Relaxed point defects in Zn3Mg2S4Te (R3m)

Each is one defect in a periodic cell, named by the atoms that it adds and removes. Nearby atoms may have rearranged, and its site needn't be the most stable one. Unless it was free, the lattice is the bulk crystal's, which may come from another functional.

Zn in place of one S atom (Mg14S27Te7Zn22, charge -4), loosely relaxed in r2SCAN:
70
Lattice="-7.9969 -6.9256 0 1.9992 -10.3883 0 0 -2.3085 16.3202" pbc="T T T"
Zn -4.071 -13.767 0.076
Zn -4.03 -7.04 0.074
Zn -1.883 -3.435 0.062
S -6.007 -17.323 2.314
S -6.002 -10.397 2.348
S -1.994 -10.356 2.32
S -4.007 -13.813 2.413
S -4.022 -6.939 2.413
S 0.024 -6.932 2.352
S -1.982 -3.477 2.396
Mg -0.007 -11.536 3.111
Mg -6.03 -8.104 3.147
Mg -1.984 -8.065 3.145
Mg -4.008 -4.611 3.145
Mg -5.989 -15.028 3.179
Mg -3.987 -11.495 3.184
Mg 0.022 -4.631 3.192
S 0.001 -11.546 5.547
S -6.003 -15.095 5.587
S -3.934 -11.488 5.592
S -5.979 -8.122 5.578
S -1.978 -8.028 5.579
S -4.04 -4.632 5.582
S -0.047 -4.594 5.6
Zn -4.046 -16.205 6.301
Zn -2.013 -12.679 6.262
Zn -3.934 -9.245 6.306
Zn 0.026 -9.245 6.273
Zn -2.002 -5.715 6.323
Zn -0.011 -2.336 6.275
Zn -6.018 -12.67 6.97
S -3.975 -16.267 8.62
S -1.938 -12.728 8.579
S -0.068 -9.298 8.59
S -3.918 -9.151 8.626
S -2.104 -5.734 8.639
S -0.016 -2.229 8.592
Zn -6.033 -17.317 9.27
Zn -3.979 -13.92 9.338
Zn -5.999 -12.704 9.313
Zn -5.952 -10.353 9.331
Zn -1.988 -10.433 9.271
Zn -0.043 -6.942 9.336
Zn -1.989 -3.422 9.272
Zn -3.996 -6.922 9.363
Mg -6.027 -14.657 11.379
Mg -4.289 -11.734 11.351
Mg 0.305 -4.773 11.368
S -6.087 -17.141 11.611
S -2.107 -10.548 11.613
S -1.811 -3.46 11.615
S -4.002 -6.921 11.73
S -3.724 -14.034 11.874
S -5.98 -10.061 11.883
S -0.305 -7.074 11.889
Mg -0.003 -11.533 12.371
Mg -1.701 -15.054 12.573
Mg -2.202 -8.312 12.577
Mg -6.102 -7.797 12.569
Te -5.975 -14.978 15.149
Te -4.033 -11.542 15.139
Te 0.01 -4.642 15.131
Te 0.004 -11.533 15.206
Te -1.952 -15.014 15.372
Te -2.035 -8.116 15.387
Te -5.999 -8.023 15.371
Zn -5.997 -12.697 16.302
Zn -2.061 -12.622 16.281
Zn 0.109 -9.206 16.317
Zn -0.011 -2.405 16.274

Zn in place of one S atom (Mg14S27Te7Zn22, charge +1, atomic moments summing to 0.5 μB), relaxed in r2SCAN:
70
Lattice="-7.9969 -6.9256 0 1.9992 -10.3883 0 0 -2.3085 16.3202" pbc="T T T"
Zn -5.975 -10.387 0.006
Zn -2.004 -10.375 0.007
Zn -4.008 -6.942 0.004
Zn -1.992 -3.453 0
Mg -6.001 -15.001 2.051
S -6.005 -17.359 2.318
S -3.952 -13.826 2.293
S -5.998 -10.364 2.319
S -2.016 -10.389 2.323
S -3.996 -6.921 2.315
S -0.047 -6.89 2.326
S -1.999 -3.444 2.308
Mg -4.023 -11.527 3.09
Mg -0.032 -11.536 3.118
Mg -5.976 -8.064 3.12
Mg -2.02 -8.096 3.111
Mg -3.972 -4.626 3.096
Mg 0.006 -4.575 3.085
S -3.873 -4.603 5.547
S -3.991 -11.552 5.554
S -0.042 -11.52 5.573
S -6.011 -8.103 5.57
S -2.129 -8.053 5.561
S -0.015 -4.553 5.551
Zn -5.989 -15.227 5.66
Zn -3.776 -16.189 6.243
Zn -1.982 -12.723 6.28
Zn -4.06 -9.242 6.276
Zn -0.244 -9.222 6.268
Zn -1.966 -5.778 6.304
Zn -0.041 -2.231 6.274
Zn -6.025 -12.228 6.404
S -3.969 -16.184 8.592
S -5.995 -12.727 8.62
S -1.985 -12.71 8.603
S -4.003 -9.271 8.61
S -0.013 -9.259 8.598
S -1.995 -5.789 8.626
S 0.004 -2.316 8.601
Zn -5.979 -17.327 9.289
Zn -3.956 -13.892 9.282
Zn -5.997 -10.378 9.345
Zn -1.997 -10.421 9.33
Zn -3.986 -6.964 9.314
Zn -0.019 -6.968 9.298
Zn -1.982 -3.472 9.31
S -5.989 -17.325 11.636
S -4.006 -13.87 11.624
S 0.015 -6.951 11.635
S -3.996 -6.945 11.649
S -1.99 -3.465 11.647
S -5.991 -10.4 11.668
S -1.989 -10.416 11.664
Mg -5.988 -15.027 12.44
Mg -1.996 -15.014 12.386
Mg -3.99 -11.569 12.425
Mg -5.996 -8.087 12.441
Mg -1.99 -8.097 12.4
Mg 0.001 -4.641 12.397
Mg 0.02 -11.551 12.451
Te -1.955 -14.96 15.173
Te -3.998 -11.548 15.215
Te -2.052 -8.052 15.192
Te 0.01 -4.675 15.18
Te -5.998 -15.014 15.26
Te 0.012 -11.52 15.275
Te -6.021 -8.076 15.259
Zn -3.902 -16.113 16.267
Zn -0.086 -9.17 16.304
Zn -0.004 -2.414 16.293

Zn in place of one S atom (Mg14S27Te7Zn22, charge -1, atomic moments summing to 0.5 μB), loosely relaxed in r2SCAN:
70
Lattice="-7.9969 -6.9256 0 1.9992 -10.3883 0 0 -2.3085 16.3202" pbc="T T T"
Zn -6.002 -10.366 0.006
Zn -2.016 -10.358 0.009
Zn 1.994 -10.385 0.005
Zn -3.99 -6.921 0.004
Zn 0.005 -6.889 0.006
Zn -3.999 -13.78 0.062
S -6.001 -17.312 2.318
S -6.008 -10.399 2.314
S -2.015 -10.375 2.319
S -3.993 -6.927 2.321
S -0.001 -6.895 2.325
S -2.006 -3.473 2.276
S -4.005 -13.803 2.37
Mg -6.003 -14.984 3.1
Mg -0.015 -11.558 3.082
Mg -5.995 -8.099 3.107
Mg -1.988 -8.074 3.131
Mg -4.003 -4.613 3.11
Mg -4.007 -11.503 3.236
Mg -0.012 -4.593 3.209
S -6.002 -15.453 5.515
S -0.016 -11.668 5.52
S -5.944 -8.257 5.545
S -3.957 -11.574 5.635
S -1.986 -8.079 5.573
S -4.063 -4.69 5.554
S -0.041 -4.642 5.613
Zn -2.04 -12.721 6.214
Zn -0.121 -9.432 6.212
Zn -1.995 -5.717 6.227
Zn -3.915 -9.352 6.276
Zn -5.9 -6.037 6.25
Zn -0.01 -2.42 6.266
Zn -5.884 -14.159 7.341
S -3.956 -16.296 8.6
S -1.937 -12.707 8.569
S -0.068 -9.289 8.565
S -3.927 -9.133 8.632
S -2.046 -5.704 8.586
S -0.032 -2.162 8.609
Zn -6.009 -12.308 8.759
Zn -3.929 -13.922 9.062
Zn -0.089 -6.944 9.085
Zn -6.039 -17.263 9.301
Zn -2.053 -10.436 9.284
Zn -3.925 -6.915 9.334
Zn -1.938 -3.404 9.281
Zn -6 -10.106 9.411
S -4.043 -13.745 11.487
S 0.017 -6.822 11.504
S 0.004 -13.759 11.644
S -1.995 -10.325 11.642
S -6.008 -17.197 11.661
S -3.975 -6.805 11.688
S -6.002 -10.151 11.794
Mg -6.01 -14.88 12.375
Mg -2.036 -14.862 12.375
Mg 0.01 -11.459 12.438
Mg -4.033 -11.446 12.364
Mg -1.961 -7.99 12.377
Mg 0.024 -4.522 12.362
Mg -5.991 -7.874 12.536
Te -5.99 -14.973 15.194
Te -2.021 -14.961 15.192
Te -4.013 -11.524 15.192
Te -0.003 -11.513 15.235
Te -2.005 -8.061 15.192
Te 0.002 -4.587 15.184
Te -6.001 -8.012 15.311
Zn -1.998 -5.746 16.281

Zn in place of one S atom (Mg14S27Te7Zn22, charge -3, atomic moments summing to 0.5 μB), loosely relaxed in r2SCAN:
70
Lattice="-7.9969 -6.9256 0 1.9992 -10.3883 0 0 -2.3085 16.3202" pbc="T T T"
Zn -6.077 -10.349 0
Zn 0.037 -6.952 0.019
Zn -1.897 -3.418 0.005
Zn -0.007 -0.136 -0.001
Zn -3.996 -13.857 0.057
Zn -4.029 -6.969 0.073
S -5.998 -17.335 2.323
S -6.014 -10.387 2.331
S -1.978 -10.358 2.28
S 0.028 -6.926 2.345
S -2.002 -3.462 2.332
S -3.999 -13.842 2.377
S -4.011 -6.939 2.394
Mg -3.982 -11.506 3.086
Mg -0.003 -11.541 3.124
Mg -1.972 -8.066 3.145
Mg -5.99 -15.04 3.197
Mg -6.018 -8.096 3.169
Mg -3.994 -4.61 3.163
Mg -0.01 -4.612 3.175
S -3.798 -11.365 5.491
S -5.979 -15.096 5.582
S 0.006 -11.501 5.551
S -5.957 -8.109 5.591
S -1.913 -7.962 5.572
S -4.029 -4.605 5.593
S -0.056 -4.512 5.571
Zn -4.056 -16.189 6.305
Zn -1.953 -12.673 6.272
Zn 0.072 -9.196 6.305
Zn -3.859 -9.115 6.279
Zn -1.968 -5.667 6.34
Zn -0.032 -2.279 6.288
Zn -5.683 -12 6.814
S -4.026 -16.277 8.633
S -2.033 -12.718 8.584
S -0.109 -9.315 8.639
S -3.907 -9.148 8.602
S -0.105 -2.188 8.609
S -2.158 -5.737 8.659
Zn -6.218 -12.723 8.957
Zn -5.972 -10.361 9.006
Zn -4.192 -13.896 9.173
Zn -2.087 -3.406 9.249
Zn -6.064 -17.278 9.298
Zn -2.05 -10.473 9.301
Zn -4.048 -6.923 9.344
Zn -0.109 -7.069 9.412
Mg 0.229 -4.81 11.056
S -5.906 -10.294 11.639
S -1.877 -3.535 11.6
S -6.016 -17.31 11.675
S -3.923 -13.957 11.74
S -2.006 -10.503 11.678
S -4.012 -6.963 11.722
S -0.147 -7.097 11.877
Mg -6.005 -14.991 12.406
Mg -1.885 -15.037 12.438
Mg -4.053 -11.633 12.36
Mg 0.036 -11.629 12.396
Mg -2.112 -8.229 12.547
Mg -6.034 -8.074 12.48
Te 0 -4.635 15.065
Te -4.023 -11.554 15.221
Te 0.026 -11.558 15.213
Te -5.975 -15.004 15.257
Te -1.982 -15.037 15.258
Te -6.019 -8.087 15.295
Te -2.026 -8.109 15.351
Zn -1.999 -12.695 16.27

Zn in place of one Te atom (Mg14S28Te6Zn22, charge +2), loosely relaxed in r2SCAN:
70
Lattice="-7.9969 -6.9256 0 1.9992 -10.3883 0 0 -2.3085 16.3202" pbc="T T T"
Zn -1.959 -10.254 0.018
Zn -7.966 -7.028 0.039
Zn -4.061 -6.951 -0.001
Zn -2.09 -3.487 0.004
Zn -3.778 -13.929 0.119
Zn -6.004 -10.339 0.097
Zn -0.134 -7.007 0.139
S -5.995 -17.347 2.321
S -1.991 -10.359 2.306
S -4.017 -6.935 2.297
S -2.038 -3.47 2.302
S -4.014 -13.844 2.356
S -6.004 -10.418 2.357
S 0.004 -6.922 2.381
Mg -5.999 -15.05 3.146
Mg -0.013 -11.551 3.119
Mg -3.969 -11.522 3.147
Mg -5.995 -8.089 3.149
Mg -4.002 -4.642 3.148
Mg -0.041 -4.597 3.146
Mg -2.027 -8.075 3.156
S -5.999 -15.013 5.577
S -3.995 -11.549 5.579
S 0.003 -11.544 5.559
S -5.997 -8.086 5.582
S -2.003 -8.077 5.586
S -4.004 -4.626 5.576
S -0.002 -4.624 5.575
Zn -1.984 -12.7 6.249
Zn -0.002 -2.317 6.249
Zn -3.998 -16.169 6.26
Zn -5.994 -12.706 6.259
Zn -3.998 -9.242 6.266
Zn 0.004 -9.241 6.258
Zn -2 -5.773 6.259
S -4.004 -16.163 8.606
S -5.995 -12.714 8.606
S -1.969 -12.687 8.584
S -3.998 -9.24 8.603
S 0.005 -9.236 8.603
S -2.026 -5.767 8.594
S 0.005 -2.337 8.584
Zn -5.995 -17.376 9.209
Zn -3.943 -13.83 9.207
Zn -0.048 -6.907 9.211
Zn -5.984 -10.401 9.259
Zn -1.999 -10.39 9.266
Zn -4 -6.94 9.271
Zn -1.987 -3.47 9.268
S -5.996 -17.366 11.598
S -3.952 -13.837 11.595
S -5.997 -10.384 11.62
S -2.005 -10.408 11.627
S -3.978 -6.936 11.634
S -0.034 -6.91 11.602
S -1.986 -3.469 11.632
Mg -5.99 -15.012 11.66
Mg -1.976 -15.025 12.355
Mg -0.016 -11.552 12.358
Mg -4.014 -11.538 12.355
Mg -5.97 -8.08 12.351
Mg -1.995 -8.115 12.365
Mg 0.019 -4.607 12.367
Te -2.042 -14.883 15.185
Te -4.059 -11.606 15.185
Te 0.114 -11.498 15.197
Te -1.983 -8.133 15.203
Te -6.059 -8.034 15.185
Te -0.002 -4.74 15.197
Zn -5.988 -15.088 15.585

Zn in place of one Te atom (Mg14S28Te6Zn22, charge +4), loosely relaxed in r2SCAN:
70
Lattice="-7.9969 -6.9256 0 1.9992 -10.3883 0 0 -2.3085 16.3202" pbc="T T T"
Zn -3.799 -7.007 0.125
Zn -2.06 -3.407 0.082
Zn 0.016 -0.125 0.059
Zn -3.618 -13.947 0.225
Zn -2.184 -10.396 0.172
Zn -0.363 -7.052 0.246
Zn -6.022 -10 0.251
S -5.986 -17.311 2.328
S -4.021 -13.807 2.396
S -5.998 -10.369 2.434
S -1.987 -10.319 2.398
S -4.006 -6.888 2.371
S 0.006 -6.894 2.416
S -2.041 -3.424 2.353
Mg -5.999 -15.031 3.177
Mg -3.971 -11.494 3.218
Mg 0.015 -11.514 3.177
Mg -6.002 -8.038 3.227
Mg -4.004 -4.584 3.219
Mg -0.047 -4.56 3.18
Mg -2.018 -8.027 3.257
S -6.003 -14.979 5.607
S -3.997 -11.51 5.631
S 0.021 -11.496 5.609
S -6.002 -8.028 5.646
S -4.022 -4.579 5.635
S -0.001 -4.593 5.604
S -2 -8.04 5.663
Zn -4.006 -16.108 6.297
Zn -5.992 -12.675 6.261
Zn -1.979 -12.648 6.258
Zn -4.006 -9.206 6.283
Zn 0.007 -9.193 6.278
Zn -2.008 -5.724 6.261
Zn 0.002 -2.304 6.257
S -5.993 -12.689 8.62
S -1.942 -12.616 8.592
S -3.997 -9.198 8.619
S -2.059 -5.715 8.589
S 0.009 -2.336 8.62
S -4.045 -16.108 8.691
S 0.045 -9.168 8.675
Zn -6 -17.382 8.859
Zn -3.888 -13.7 9.236
Zn -5.946 -10.387 9.27
Zn -2.005 -10.336 9.266
Zn -3.997 -6.919 9.277
Zn -0.102 -6.769 9.257
Zn -2.015 -3.444 9.279
Mg -5.982 -15.001 11.038
S -3.98 -13.839 11.601
S -6.009 -10.391 11.626
S -2.049 -10.382 11.625
S -3.933 -6.905 11.634
S 0.012 -6.926 11.614
S -1.983 -3.492 11.638
S -5.99 -17.301 11.854
Mg -0.111 -11.592 12.249
Mg -2.005 -15 12.326
Mg -4.038 -11.554 12.339
Mg -5.865 -8.113 12.265
Mg -1.955 -8.095 12.348
Mg 0.024 -4.636 12.361
Zn -5.995 -17.251 14.123
Te -2.039 -14.885 15.183
Te -4.053 -11.548 15.2
Te 0 -11.515 15.215
Te -5.984 -8.029 15.217
Te -1.958 -8.008 15.209
Te -0.014 -4.727 15.192

Zn in place of one Te atom (Mg14S28Te6Zn22, charge -2), loosely relaxed in r2SCAN:
70
Lattice="-7.9969 -6.9256 0 1.9992 -10.3883 0 0 -2.3085 16.3202" pbc="T T T"
Zn -4.145 -13.283 0.124
Zn 0.146 -6.196 0.123
Zn -6.013 -11.434 0.261
S -5.987 -17.314 2.24
S -1.975 -10.398 2.269
S -4.014 -6.98 2.266
S -1.963 -3.493 2.262
S -0.033 -6.96 2.437
S -3.916 -13.885 2.455
S -5.963 -10.448 2.452
Mg 0.027 -11.559 3.001
Mg -6.018 -8.106 3.037
Mg -5.978 -15.013 3.054
Mg -3.939 -11.567 3.116
Mg -2.027 -8.123 3.083
Mg -3.927 -4.68 3.051
Mg 0.013 -4.65 3.1
S -6.002 -15.026 5.543
S 0.013 -11.562 5.497
S -5.995 -8.092 5.528
S -3.966 -4.649 5.536
S -3.97 -11.553 5.589
S -2.024 -8.099 5.56
S -0.002 -4.647 5.569
Zn -3.986 -16.172 6.207
Zn -5.982 -12.716 6.238
Zn -1.967 -12.724 6.227
Zn -0.004 -9.257 6.216
Zn 0.008 -2.337 6.206
Zn -4.006 -9.253 6.268
Zn -1.994 -5.793 6.262
S -4.001 -16.168 8.548
S 0.004 -2.351 8.544
S -5.993 -12.704 8.581
S -1.969 -12.706 8.567
S -0.013 -9.253 8.561
S -4.004 -9.248 8.613
S -2.021 -5.778 8.597
Zn -5.997 -17.366 9.227
Zn -3.978 -13.854 9.264
Zn -5.996 -10.405 9.335
Zn -1.996 -10.416 9.323
Zn -4.018 -6.933 9.311
Zn -0.013 -6.933 9.267
Zn -1.981 -3.468 9.33
S -6.004 -17.372 11.52
S -3.995 -13.84 11.571
S -4.014 -6.919 11.638
S -0.038 -6.913 11.579
S -6.006 -10.379 11.671
S -2.028 -10.414 11.661
S -2.001 -3.434 11.662
Mg -6.015 -15.043 12.359
Mg -2.003 -8.085 12.45
Mg -2.021 -14.988 12.451
Mg -4.034 -11.579 12.536
Mg 0.017 -11.499 12.516
Mg -6.024 -8.049 12.511
Mg -0.018 -4.627 12.51
Zn -5.941 -15.404 14.824
Te -1.889 -14.831 15.196
Te -2.16 -8.17 15.205
Te -4.264 -11.823 15.312
Te 0.105 -11.116 15.293
Te -6.019 -7.801 15.287
Te 0.139 -4.705 15.256
Zn 1.975 -12.687 16.135
Zn -1.927 -12.449 16.197
Zn -4.209 -9.391 16.211
Zn -1.978 -5.789 16.191

Zn in place of one Te atom (Mg14S28Te6Zn22, charge +1, atomic moments summing to 0.4 μB), loosely relaxed in r2SCAN:
70
Lattice="-7.9969 -6.9256 0 1.9992 -10.3883 0 0 -2.3085 16.3202" pbc="T T T"
Zn -0.002 -0.082 0
Zn -3.856 -13.846 0.128
Zn -6.111 -10.704 0.077
Zn 0.159 -6.72 0.125
S -6.008 -17.326 2.304
S -2.008 -10.346 2.299
S -4.034 -6.931 2.299
S -2.042 -3.463 2.272
S -4.013 -13.831 2.375
S -6.029 -10.428 2.356
S 0.002 -6.896 2.394
Mg -6.012 -15.029 3.139
Mg -3.989 -11.505 3.142
Mg -0.024 -11.543 3.086
Mg -6.018 -8.098 3.108
Mg -2.024 -8.058 3.126
Mg -3.998 -4.634 3.133
Mg -0.054 -4.588 3.164
S 0 -11.548 5.539
S -6.002 -15.015 5.575
S -3.99 -11.549 5.579
S -5.999 -8.088 5.555
S -2.009 -8.078 5.569
S -4.003 -4.63 5.568
S -0.009 -4.618 5.591
Zn -3.998 -16.176 6.26
Zn -5.997 -12.704 6.261
Zn -1.98 -12.704 6.258
Zn -4.001 -9.241 6.262
Zn -0.007 -9.246 6.256
Zn -2.002 -5.778 6.265
Zn -0.002 -2.31 6.255
S -3.987 -16.177 8.592
S -5.99 -12.711 8.597
S -1.972 -12.701 8.588
S -3.997 -9.245 8.6
S -0.001 -9.246 8.591
S -1.999 -5.782 8.601
S 0.003 -2.33 8.586
Zn -5.991 -17.346 9.222
Zn -3.971 -13.859 9.219
Zn -5.99 -10.405 9.268
Zn -1.996 -10.403 9.272
Zn -3.984 -6.943 9.276
Zn 0 -6.938 9.262
Zn -1.982 -3.476 9.282
S -5.986 -17.364 11.569
S -3.956 -13.852 11.568
S -5.988 -10.403 11.629
S -1.997 -10.416 11.636
S -3.97 -6.943 11.641
S 0.01 -6.948 11.618
S -1.974 -3.47 11.649
Mg -5.949 -15.042 12.209
Mg -1.984 -15.016 12.357
Mg -4 -11.569 12.392
Mg 0.015 -11.544 12.398
Mg -5.981 -8.087 12.353
Mg -1.972 -8.112 12.398
Mg 0.022 -4.645 12.391
Zn -5.931 -15.119 14.971
Te -2.066 -14.835 15.191
Te -4.174 -11.671 15.231
Te 0.106 -11.375 15.24
Te -1.973 -8.168 15.239
Te -6.058 -7.989 15.199
Te -0.011 -4.745 15.219
Zn -1.978 -12.483 16.315
Zn -4.081 -9.296 16.311
Zn -2.124 -5.801 16.268

Zn in place of one Te atom (Mg14S28Te6Zn22, charge +3, atomic moments summing to 0.6 μB), loosely relaxed in r2SCAN:
70
Lattice="-7.9969 -6.9256 0 1.9992 -10.3883 0 0 -2.3085 16.3202" pbc="T T T"
Zn -2.175 -3.537 0.019
Zn -4.362 -13.795 0.068
Zn -2.061 -10.445 0.145
Zn -6.031 -10.107 0.147
Zn -7.937 -7.12 0.07
Zn -3.797 -6.954 0.093
Zn 0.324 -6.942 0.072
S -5.98 -17.359 2.348
S -4.07 -13.846 2.322
S 0.054 -6.931 2.325
S -2.047 -3.476 2.302
S -6.012 -10.401 2.361
S -2.004 -10.394 2.399
S -3.969 -6.934 2.359
Mg 0.008 -11.568 3.147
Mg -4.043 -4.609 3.117
Mg -0.045 -4.621 3.124
Mg -6.001 -15.054 3.184
Mg -4.007 -11.554 3.168
Mg -5.974 -8.078 3.187
Mg -1.961 -8.07 3.153
S -5.999 -14.99 5.616
S -4.012 -11.521 5.593
S 0.019 -11.51 5.589
S -5.986 -8.058 5.621
S -1.982 -8.046 5.593
S -4.029 -4.585 5.563
S -0.004 -4.597 5.564
Zn -1.99 -12.66 6.214
Zn -2.017 -5.732 6.223
Zn 0.002 -2.312 6.244
Zn -3.987 -16.129 6.266
Zn -6.003 -12.674 6.262
Zn -3.974 -9.217 6.265
Zn -0.002 -9.203 6.264
S -6 -12.654 8.613
S -1.962 -12.625 8.551
S -3.974 -9.193 8.607
S -2.062 -5.709 8.561
S 0.002 -2.294 8.617
S -4.024 -16.107 8.662
S 0.025 -9.176 8.654
Zn -5.997 -17.32 8.78
Zn -3.922 -13.713 9.209
Zn -0.082 -6.785 9.204
Zn -1.999 -10.361 9.28
Zn -5.942 -10.348 9.269
Zn -3.99 -6.918 9.299
Zn -2.035 -3.428 9.273
Mg -5.993 -14.927 11.403
S -3.945 -13.769 11.571
S -1.995 -10.362 11.634
S -6.005 -10.324 11.622
S -0.049 -6.85 11.561
S -1.999 -3.424 11.63
S -3.975 -6.889 11.657
S -5.995 -17.131 12.32
Mg 0.013 -4.565 12.346
Mg -1.999 -14.972 12.385
Mg -4.017 -11.484 12.354
Mg -0.061 -11.548 12.437
Mg -5.921 -8.063 12.438
Mg -1.977 -8.065 12.386
Zn -5.987 -16.65 14.6
Te -2.252 -15.036 15.23
Te -3.999 -11.584 15.206
Te -1.757 -8.173 15.228
Te -0.085 -4.798 15.172
Te 0.02 -11.698 15.285
Te -5.923 -8.192 15.277

Zn in place of one Te atom (Mg14S28Te6Zn22, charge -1, atomic moments summing to 0.5 μB), loosely relaxed in r2SCAN:
70
Lattice="-7.9969 -6.9256 0 1.9992 -10.3883 0 0 -2.3085 16.3202" pbc="T T T"
Zn -4.177 -13.423 0.069
Zn -6.082 -11.277 0.13
Zn 0.27 -6.388 0.171
S -5.989 -17.314 2.257
S -1.99 -10.363 2.284
S -4.028 -6.948 2.29
S -1.994 -3.475 2.267
S -3.972 -13.83 2.388
S -5.996 -10.441 2.391
S -0.017 -6.924 2.444
Mg 0.008 -11.543 3.024
Mg -5.981 -15.013 3.086
Mg -3.97 -11.524 3.137
Mg -6.02 -8.111 3.059
Mg -2.033 -8.084 3.102
Mg -3.976 -4.635 3.058
Mg -0.013 -4.61 3.144
S 0.006 -11.554 5.504
S -6 -8.091 5.536
S -3.989 -4.633 5.53
S -6.005 -15.022 5.553
S -3.98 -11.546 5.593
S -2.023 -8.083 5.566
S -0.007 -4.634 5.587
Zn -3.99 -16.171 6.222
Zn -1.971 -12.714 6.241
Zn -0.011 -9.253 6.23
Zn 0.001 -2.326 6.226
Zn -5.989 -12.713 6.254
Zn -4.008 -9.243 6.271
Zn -2.007 -5.779 6.265
S -3.995 -16.172 8.559
S -5.997 -12.705 8.591
S -1.963 -12.698 8.578
S -4.004 -9.241 8.616
S -0.019 -9.249 8.569
S -2.027 -5.774 8.599
S 0.005 -2.355 8.559
Zn -5.999 -17.366 9.2
Zn -3.97 -13.851 9.239
Zn -5.992 -10.406 9.33
Zn -2 -10.409 9.325
Zn -4.011 -6.933 9.325
Zn -0.021 -6.932 9.263
Zn -1.982 -3.473 9.332
S -5.997 -17.387 11.499
S -3.974 -13.837 11.553
S -0.036 -6.918 11.577
S -6.004 -10.386 11.675
S -2.018 -10.412 11.673
S -3.996 -6.923 11.667
S -1.992 -3.449 11.677
Mg -5.995 -15.048 12.244
Mg -2.017 -14.989 12.443
Mg -4.025 -11.581 12.498
Mg 0.026 -11.507 12.478
Mg -6.018 -8.054 12.467
Mg -1.985 -8.091 12.463
Mg -0.002 -4.643 12.483
Zn -5.969 -15.389 14.715
Te -1.961 -14.834 15.225
Te -4.236 -11.788 15.301
Te 0.165 -11.222 15.286
Te -2.036 -8.191 15.261
Te -6.002 -7.856 15.265
Te 0.115 -4.773 15.254
Zn -1.925 -12.445 16.245
Zn -7.948 -9.293 16.199
Zn -2.037 -5.797 16.219
Zn -4.134 -9.357 16.261
